Relaxed structures: Pm-3m LuPd(111) on P6/mmm TiB2(0001)

3 cells of LuPd(111) on 7 of TiB2(0001), with [11-2] along [5-4-10]; the film is strained by −3.7% and −3.7% in the plane and +4.5% along its normal. The learned potential PET-MAD placed the film on the substrate, for up to three pairs of terminations. DFT then relaxed up to 6 Å on each side of the interface, with the rest of the substrate held and the rest of the film rigid, and the same atoms of each slab alone.

The interface (56 B, 18 Lu, 18 Pd and 28 Ti atoms), relaxed in r2SCAN+rVV10:
120
Lattice="-1.5132 7.8629 0 -6.0529 -5.2419 0 0 0 38.4" pbc="T T F"
Ti -4.542 -2.621 7.331
Ti -6.055 0 7.331
Ti -3.029 0 7.331
Ti -0.003 0 7.331
Ti -4.542 2.621 7.331
Ti -1.516 2.621 7.331
Ti -3.029 5.242 7.331
B -6.055 -3.496 8.903
B -6.055 -1.748 8.903
B -3.029 -1.748 8.903
B -4.542 -0.875 8.903
B -1.516 -0.875 8.903
B -4.542 0.873 8.903
B -1.515 0.873 8.903
B -6.055 1.746 8.903
B -3.029 1.746 8.903
B -6.055 3.494 8.903
B -3.029 3.494 8.903
B -4.542 4.367 8.903
B -1.516 4.367 8.903
B -1.515 6.115 8.903
Ti -4.54 -2.621 10.531
Ti -6.054 0 10.531
Ti -3.027 0 10.531
Ti -0.001 0 10.531
Ti -4.54 2.621 10.531
Ti -1.514 2.621 10.531
Ti -3.027 5.242 10.531
B -6.053 -3.495 12.125
B -6.053 -1.747 12.125
B -3.026 -1.747 12.125
B -4.54 -0.874 12.125
B -1.513 -0.874 12.125
B -4.54 0.874 12.125
B -1.513 0.874 12.125
B -6.053 1.747 12.125
B -3.026 1.747 12.125
B -6.053 3.495 12.125
B -3.026 3.495 12.125
B -4.54 4.368 12.125
B -1.513 4.368 12.125
B -1.513 6.116 12.125
Ti -4.54 -2.621 13.734
Ti -6.053 0 13.734
Ti -3.026 0 13.734
Ti 0 0 13.734
Ti -4.54 2.621 13.734
Ti -1.513 2.621 13.734
Ti -3.026 5.242 13.734
B -6.053 -3.495 15.333
B -6.051 -1.747 15.339
B -3.027 -1.746 15.338
B -4.538 -0.876 15.339
B -1.515 -0.876 15.339
B -4.537 0.874 15.335
B -1.515 0.874 15.339
B -6.052 1.747 15.34
B -3.026 1.747 15.336
B -6.054 3.498 15.339
B -3.026 3.497 15.34
B -4.539 4.37 15.337
B -1.512 4.367 15.334
B -1.514 6.114 15.336
Ti -6.056 -0.007 16.945
Ti -0.003 0.003 16.941
Ti -4.533 2.624 16.942
Ti -1.515 2.621 16.944
Ti -4.529 -2.615 16.956
Ti -3.022 -0.011 16.958
Ti -3.039 5.246 16.958
B -6.061 -3.487 18.49
B -6.056 -1.765 18.527
B -4.526 -0.881 18.545
B -1.525 -0.881 18.55
B -4.535 0.878 18.477
B -1.528 0.89 18.526
B -6.053 1.748 18.475
B -3.014 1.747 18.491
B -6.058 3.497 18.48
B -3.006 3.498 18.527
B -4.541 4.382 18.546
B -1.517 4.356 18.493
B -1.513 6.111 18.481
B -3.026 -1.746 18.637
Pd -6.035 -0.135 20.121
Pd -0.126 0.063 20.127
Pd -4.423 2.705 20.128
Lu -4.696 -2.807 20.529
Lu -3.11 0.232 20.529
Lu -2.791 5.2 20.521
Pd -1.52 2.628 21.596
Pd -6.046 1.749 22.17
Pd -3.019 -1.742 22.529
Lu -5.738 -0.848 22.881
Lu -0.885 0.164 22.877
Lu -3.958 3.322 22.889
Pd -4.981 -3.488 24.099
Pd -3.547 0.821 24.076
Pd -2.058 5.301 24.102
Lu -6.045 1.751 25.047
Lu -1.51 2.625 24.999
Lu -3.038 -1.737 25.134
Pd -5.544 -0.867 26.053
Pd -1.004 0.006 26.053
Pd -4.031 3.501 26.053
Lu -5.041 -3.489 27.059
Lu -3.528 0.879 27.059
Lu -2.015 5.247 27.059
Pd -3.028 -1.744 28.216
Pd -6.054 1.751 28.216
Pd -1.514 2.625 28.216
Lu -5.552 -0.871 29.103
Lu -1.013 0.003 29.103
Lu -4.039 3.497 29.103
Pd -5.049 -3.493 30.069
Pd -3.536 0.876 30.069
Pd -2.022 5.244 30.069
Lu -3.035 -1.746 31.146
Lu -6.061 1.748 31.146
Lu -1.522 2.622 31.146

The strained slab of Pm-3m LuPd(111) alone (18 Lu and 18 Pd atoms), relaxed in r2SCAN+rVV10:
36
Lattice="-1.5132 7.8629 0 -6.0529 -5.2419 0 0 0 24" pbc="T T F"
Pd -5.773 -0.792 6.595
Pd -0.876 0.157 6.615
Pd -4.035 3.288 6.614
Lu -4.899 -3.341 7.14
Lu -3.505 0.666 7.14
Lu -2.226 5.31 7.14
Pd -6.072 1.755 8.184
Pd -1.532 2.626 8.196
Pd -3.026 -1.747 8.589
Lu -5.635 -0.839 9.286
Lu -0.943 0.073 9.295
Lu -4.035 3.396 9.294
Pd -2.059 5.255 10.198
Pd -5.01 -3.46 10.252
Pd -3.52 0.827 10.255
Lu -6.063 1.742 11.317
Lu -1.517 2.632 11.314
Lu -3.025 -1.748 11.357
Pd -5.549 -0.873 12.355
Pd -1.01 0.001 12.355
Pd -4.036 3.496 12.355
Lu -5.046 -3.494 13.361
Lu -3.533 0.874 13.361
Lu -2.02 5.242 13.361
Pd -3.033 -1.749 14.517
Pd -6.059 1.746 14.517
Pd -1.52 2.619 14.517
Lu -5.558 -0.876 15.405
Lu -1.018 -0.003 15.405
Lu -4.045 3.492 15.405
Pd -5.054 -3.498 16.37
Pd -3.541 0.871 16.37
Pd -2.028 5.239 16.37
Lu -3.041 -1.752 17.448
Lu -6.067 1.743 17.448
Lu -1.527 2.617 17.448

The interface (56 B, 18 Lu, 18 Pd and 28 Ti atoms), relaxed in r2SCAN+rVV10:
120
Lattice="-1.5132 7.8629 0 -6.0529 -5.2419 0 0 0 38.4" pbc="T T F"
B -6.054 -3.497 7.092
B -6.056 -1.75 7.092
B -3.029 -1.75 7.092
B -4.541 -0.876 7.092
B -1.514 -0.876 7.092
B -4.543 0.871 7.092
B -1.516 0.871 7.092
B -6.054 1.745 7.092
B -3.028 1.745 7.092
B -6.056 3.492 7.092
B -3.029 3.492 7.092
B -4.541 4.366 7.092
B -1.514 4.366 7.092
B -1.516 6.113 7.092
Ti -4.541 -2.623 8.588
Ti -6.054 -0.002 8.588
Ti -3.028 -0.002 8.588
Ti -0.001 -0.002 8.588
Ti -4.541 2.619 8.588
Ti -1.515 2.619 8.588
Ti -3.028 5.24 8.588
B -6.053 -3.496 10.226
B -6.053 -1.748 10.226
B -3.027 -1.748 10.226
B -4.54 -0.875 10.226
B -1.513 -0.875 10.226
B -4.54 0.873 10.226
B -1.514 0.873 10.226
B -6.053 1.746 10.226
B -3.027 1.746 10.226
B -6.053 3.494 10.226
B -3.027 3.494 10.226
B -4.54 4.367 10.226
B -1.513 4.367 10.226
B -1.514 6.115 10.226
Ti -4.54 -2.621 11.827
Ti -6.053 0 11.827
Ti -3.026 0 11.827
Ti 0 0 11.827
Ti -4.54 2.621 11.827
Ti -1.513 2.621 11.827
Ti -3.026 5.242 11.827
B -6.053 -3.495 13.436
B -6.053 -1.747 13.436
B -3.026 -1.747 13.436
B -4.54 -0.874 13.436
B -1.513 -0.874 13.436
B -4.54 0.874 13.436
B -1.513 0.874 13.436
B -6.053 1.747 13.436
B -3.026 1.747 13.436
B -6.053 3.495 13.436
B -3.026 3.495 13.436
B -4.54 4.368 13.436
B -1.513 4.368 13.436
B -1.513 6.116 13.436
Ti -4.536 -2.618 15.04
Ti -6.05 0.002 15.04
Ti -3.026 0 15.049
Ti -0.005 0.001 15.041
Ti -4.538 2.618 15.042
Ti -1.514 2.616 15.039
Ti -3.029 5.245 15.038
B -6.05 -1.746 16.647
B -3.027 3.494 16.648
B -1.513 4.369 16.644
B -6.06 -3.497 16.654
B -3.025 -1.738 16.677
B -4.535 -0.873 16.674
B -1.518 -0.87 16.677
B -4.532 0.868 16.677
B -1.522 0.871 16.679
B -6.047 1.743 16.655
B -3.029 1.741 16.676
B -6.052 3.497 16.662
B -4.539 4.374 16.653
B -1.512 6.119 16.651
Ti -4.554 -2.629 18.194
Ti -6.069 -0.008 18.201
Ti -7.549 2.615 18.196
Ti -4.544 2.64 18.194
Ti -1.506 2.644 18.195
Ti -3.01 5.227 18.199
Ti -3.034 -0.004 18.333
Pd -5.526 1.345 20.363
Pd -0.621 1.5 20.364
Pd -4.453 5.004 20.366
Lu -5.186 -1.417 20.983
Lu -3.155 2.578 20.984
Lu -2.231 6.69 20.987
Pd -6.061 3.494 22.186
Pd -3.025 -0.011 22.335
Pd -1.505 4.363 22.466
Lu -5.529 0.988 23.221
Lu -0.916 1.676 23.226
Lu -4.131 5.18 23.229
Pd -5.058 -1.709 24.179
Pd -3.466 2.601 24.196
Pd -2.041 6.944 24.169
Lu -3.021 -0.014 25.252
Lu -6.054 3.485 25.273
Lu -1.506 4.364 25.265
Pd -5.547 0.866 26.274
Pd -1.007 1.74 26.274
Pd -4.034 5.235 26.274
Lu -5.044 -1.755 27.28
Lu -3.531 2.613 27.28
Lu -2.018 6.981 27.28
Pd -3.031 -0.01 28.436
Pd -6.057 3.485 28.436
Pd -1.517 4.359 28.436
Lu -5.555 0.863 29.323
Lu -1.016 1.736 29.323
Lu -4.042 5.231 29.323
Pd -5.052 -1.759 30.289
Pd -3.539 2.61 30.289
Pd -2.025 6.978 30.289
Lu -3.038 -0.012 31.366
Lu -6.064 3.482 31.366
Lu -1.525 4.356 31.366

The interface (56 B, 18 Lu, 18 Pd and 28 Ti atoms), relaxed in r2SCAN+rVV10:
120
Lattice="-1.5132 7.8629 0 -6.0529 -5.2419 0 0 0 38.4" pbc="T T F"
Ti -4.542 -2.621 7.098
Ti -6.055 0 7.098
Ti -3.029 0 7.098
Ti -0.003 0 7.098
Ti -4.542 2.621 7.098
Ti -1.516 2.621 7.098
Ti -3.029 5.242 7.098
B -6.055 -3.496 8.67
B -6.055 -1.748 8.67
B -3.029 -1.748 8.67
B -4.542 -0.875 8.67
B -1.516 -0.875 8.67
B -4.542 0.873 8.67
B -1.515 0.873 8.67
B -6.055 1.746 8.67
B -3.029 1.746 8.67
B -6.055 3.494 8.67
B -3.029 3.494 8.67
B -4.542 4.367 8.67
B -1.516 4.367 8.67
B -1.515 6.115 8.67
Ti -4.54 -2.621 10.299
Ti -6.054 0 10.299
Ti -3.027 0 10.299
Ti -0.001 0 10.299
Ti -4.54 2.621 10.299
Ti -1.514 2.621 10.299
Ti -3.027 5.242 10.299
B -6.053 -3.495 11.892
B -6.053 -1.747 11.892
B -3.026 -1.747 11.892
B -4.54 -0.874 11.892
B -1.513 -0.874 11.892
B -4.54 0.874 11.892
B -1.513 0.874 11.892
B -6.053 1.747 11.892
B -3.026 1.747 11.892
B -6.053 3.495 11.892
B -3.026 3.495 11.892
B -4.54 4.368 11.892
B -1.513 4.368 11.892
B -1.513 6.116 11.892
Ti -4.54 -2.621 13.502
Ti -6.053 0 13.502
Ti -3.026 0 13.502
Ti 0 0 13.502
Ti -4.54 2.621 13.502
Ti -1.513 2.621 13.502
Ti -3.026 5.242 13.502
B -6.056 -3.498 15.107
B -6.054 -1.748 15.103
B -3.026 -1.744 15.106
B -4.537 -0.876 15.099
B -1.513 -0.873 15.108
B -4.537 0.874 15.105
B -1.514 0.875 15.103
B -6.053 1.748 15.1
B -3.025 1.745 15.107
B -6.054 3.494 15.104
B -3.025 3.494 15.105
B -4.54 4.367 15.112
B -1.516 4.365 15.099
B -1.515 6.118 15.105
Ti -4.544 -2.627 16.709
Ti -6.055 0 16.694
Ti -3.014 0.001 16.726
Ti -0.007 0.009 16.723
Ti -4.532 2.619 16.712
Ti -1.52 2.61 16.724
Ti -3.029 5.249 16.716
B -4.559 -0.879 18.212
B -6.042 1.731 18.212
B -1.507 4.382 18.205
B -3.038 -1.763 18.277
B -6.051 -1.736 18.27
B -4.55 0.87 18.28
B -6.036 3.496 18.263
B -3.038 3.512 18.278
B -4.544 4.366 18.316
B -1.502 6.108 18.283
B -6.042 -3.481 18.352
B -1.507 -0.889 18.361
B -1.513 0.876 18.398
B -3.043 1.747 18.359
Lu -3.323 -0.235 20.216
Lu -7.193 2.504 20.213
Lu -1.555 2.998 20.209
Pd -4.532 4.379 20.572
Pd -6.044 0.018 21.77
Pd -1.502 0.86 22.014
Lu -5.138 -2.675 22.408
Lu -4.157 2.16 22.381
Lu -2.777 5.773 22.371
Pd -3.502 -0.762 23.582
Pd -6.646 2.601 23.583
Pd -1.924 3.429 23.61
Lu -6.048 0.015 24.451
Lu -1.51 0.878 24.637
Lu -4.52 4.375 24.733
Pd -5.511 -2.59 25.463
Pd -4.065 1.761 25.486
Pd -2.505 6.092 25.498
Lu -3.516 -0.869 26.613
Lu -6.543 2.625 26.613
Lu -2.003 3.499 26.613
Pd -6.041 0.003 27.707
Pd -1.501 0.877 27.707
Pd -4.527 4.371 27.707
Lu -5.539 -2.618 28.626
Lu -4.025 1.75 28.626
Lu -2.512 6.119 28.626
Pd -3.523 -0.872 29.585
Pd -6.55 2.623 29.585
Pd -2.01 3.496 29.585
Lu -6.045 -0.002 30.797
Lu -1.505 0.872 30.797
Lu -4.531 4.366 30.797
Pd -5.541 -2.624 31.351
Pd -4.028 1.744 31.351
Pd -2.515 6.112 31.351

The strained slab of Pm-3m LuPd(111) alone (18 Lu and 18 Pd atoms), relaxed in r2SCAN+rVV10:
36
Lattice="-1.5132 7.8629 0 -6.0529 -5.2419 0 0 0 24" pbc="T T F"
Lu -3.531 -0.877 6.58
Lu -6.556 2.619 6.58
Lu -2.016 3.492 6.58
Pd -6.06 -0.001 7.661
Pd -1.521 0.873 7.66
Pd -4.547 4.368 7.661
Lu -5.559 -2.622 8.626
Lu -4.045 1.749 8.625
Lu -2.53 6.117 8.625
Pd -3.538 -0.874 9.489
Pd -6.564 2.62 9.499
Pd -2.025 3.494 9.494
Lu -6.058 -0.003 10.644
Lu -1.521 0.872 10.643
Lu -4.546 4.368 10.643
Pd -5.546 -2.628 11.639
Pd -4.033 1.743 11.635
Pd -2.518 6.111 11.636
Lu -3.531 -0.878 12.68
Lu -6.558 2.616 12.68
Lu -2.018 3.49 12.68
Pd -6.055 -0.006 13.773
Pd -1.516 0.868 13.773
Pd -4.542 4.362 13.773
Lu -5.553 -2.627 14.693
Lu -4.04 1.741 14.693
Lu -2.527 6.11 14.693
Pd -3.538 -0.881 15.652
Pd -6.564 2.614 15.652
Pd -2.024 3.487 15.652
Lu -6.059 -0.011 16.863
Lu -1.519 0.863 16.863
Lu -4.546 4.357 16.863
Pd -5.556 -2.633 17.418
Pd -4.043 1.735 17.418
Pd -2.529 6.103 17.418
